Relaxed structures: I4/mmm In(001) on P42/mnm RuO2(101)

7 cells of In(001) on 3 of RuO2(101), with [210] along [1-1-1]; the film is strained by +0.1% and −4.8% in the plane and +5.1% along its normal. The learned potential PET-MAD placed the film on the substrate, for up to three pairs of terminations. DFT then relaxed up to 6 Å on each side of the interface, with the rest of the substrate held and the rest of the film rigid, and the same atoms of each slab alone.

The interface (In35O60Ru30), relaxed in r2SCAN+rVV10:
125
Lattice="4.4686 5.4444 0 -8.9371 5.4444 0 0 0 38.4" pbc="T T F"
O -3.527 3.17 7.498
O 0.941 3.17 7.498
O -7.642 5.894 7.494
O -3.173 5.894 7.494
O 1.295 5.895 7.494
O -3.527 8.614 7.498
Ru 0.115 1.676 8.232
Ru -6.814 4.398 8.231
Ru -2.346 4.398 8.231
Ru 2.123 4.398 8.231
Ru -4.353 7.12 8.232
Ru 0.115 7.12 8.232
O -1.333 2.767 8.982
O -5.369 5.49 8.978
O -0.9 5.49 8.978
O 3.568 5.49 8.978
O -5.801 8.211 8.982
O -1.333 8.211 8.982
O 0.865 1.488 9.989
O -3.097 4.212 9.988
O 1.372 4.212 9.988
O -3.604 6.933 9.989
O 0.865 6.933 9.989
O -3.097 9.657 9.988
Ru -2.215 2.61 10.745
Ru -4.488 5.331 10.744
Ru -0.019 5.331 10.744
Ru -6.683 8.054 10.745
Ru -2.215 8.054 10.745
Ru -4.488 10.776 10.744
O -1.373 1.01 11.537
O -5.329 3.731 11.536
O -0.86 3.731 11.536
O -5.842 6.454 11.537
O -1.373 6.454 11.537
O -5.329 9.176 11.536
O -3.104 2.433 12.521
O 1.365 2.433 12.521
O -8.068 5.155 12.521
O -3.599 5.155 12.521
O 0.869 5.155 12.521
O -3.104 7.878 12.521
Ru -4.469 3.554 13.301
Ru 0 3.554 13.301
Ru -6.703 6.276 13.301
Ru -2.234 6.276 13.301
Ru 2.234 6.276 13.301
Ru -4.469 8.998 13.301
O -0.881 1.964 14.079
O -5.828 4.682 14.082
O -1.359 4.682 14.086
O 3.11 4.683 14.086
O -5.351 7.409 14.08
O -0.88 7.407 14.078
O -3.592 3.38 15.07
O 0.878 3.38 15.069
O -7.584 6.101 15.058
O -3.114 6.103 15.06
O 1.357 6.102 15.059
O -3.595 8.826 15.071
Ru -0.003 1.781 15.86
Ru -6.702 4.506 15.855
Ru -2.234 4.503 15.86
Ru 2.235 4.504 15.863
Ru -4.471 7.226 15.861
Ru 0 7.222 15.859
O -1.328 2.946 16.643
O -5.376 5.67 16.634
O -0.902 5.663 16.638
O 3.562 5.666 16.638
O -1.336 8.39 16.637
O -5.808 8.389 16.653
O 0.913 1.548 17.601
O -3.16 4.277 17.596
O 1.308 4.276 17.599
O -3.551 6.995 17.602
O 0.912 6.994 17.601
O -3.155 9.719 17.592
Ru -2.305 2.734 18.409
Ru 2.168 2.735 18.411
Ru -8.889 5.455 18.409
Ru -4.428 5.464 18.412
Ru 0.038 5.461 18.409
Ru -2.282 8.182 18.398
O -5.534 4.024 19.335
O -1.191 1.29 19.357
O -1.066 4.022 19.357
O -1.185 6.744 19.358
O -5.656 6.751 19.369
O -5.536 9.46 19.366
In -4.199 2.649 20.396
In 0.217 2.616 20.421
In -6.966 5.35 20.436
In -2.516 5.353 20.404
In 1.987 5.352 20.437
In -4.204 8.074 20.392
In -1.831 2.607 22.945
In -0.762 8.075 23.123
In 1.368 2.586 23.218
In 4.069 5.295 23.202
In -6.062 5.402 23.307
In 0.905 5.478 23.31
In -4.209 7.843 23.336
In -2.302 5.46 23.358
In -1.28 2.104 25.966
In -4.472 2.881 25.966
In 2.55 4.437 25.966
In -0.642 5.215 25.966
In -3.834 5.992 25.966
In -7.025 6.77 25.966
In -3.195 9.104 25.966
In -0.005 0.151 28.4
In 0.633 3.262 28.4
In -2.559 4.04 28.4
In -5.75 4.818 28.4
In 1.272 6.373 28.4
In -1.92 7.151 28.4
In -5.112 7.929 28.4
In -1.282 2.099 30.843
In -4.474 2.877 30.843
In 2.548 4.433 30.843
In -0.643 5.21 30.843
In -3.835 5.988 30.843
In -7.027 6.766 30.843
In -3.197 9.099 30.843

The strained slab of I4/mmm In(001) alone (In35), relaxed in r2SCAN+rVV10:
35
Lattice="4.4686 5.4444 0 -8.9371 5.4444 0 0 0 23.04" pbc="T T F"
In -1.198 1.619 6.744
In 2.628 3.954 6.741
In -0.562 4.729 6.738
In -3.752 5.506 6.739
In -6.946 6.284 6.739
In 0.079 7.841 6.739
In -3.119 8.618 6.74
In 0.718 2.784 9.148
In -2.477 3.564 9.148
In -5.672 4.34 9.144
In 1.35 5.897 9.147
In -1.838 6.674 9.146
In -5.03 7.448 9.146
In -4.395 10.562 9.149
In -1.204 1.621 11.516
In 2.626 3.954 11.516
In -0.566 4.732 11.516
In -3.758 5.51 11.516
In -6.949 6.288 11.516
In 0.073 7.843 11.516
In -3.119 8.621 11.516
In 0.709 2.779 13.95
In -2.483 3.557 13.95
In -5.674 4.335 13.95
In 1.347 5.89 13.95
In -1.844 6.668 13.95
In -5.036 7.446 13.95
In -4.398 10.557 13.95
In -1.206 1.617 16.393
In 2.624 3.95 16.393
In -0.568 4.728 16.393
In -3.759 5.505 16.393
In -6.951 6.283 16.393
In 0.071 7.839 16.393
In -3.121 8.616 16.393
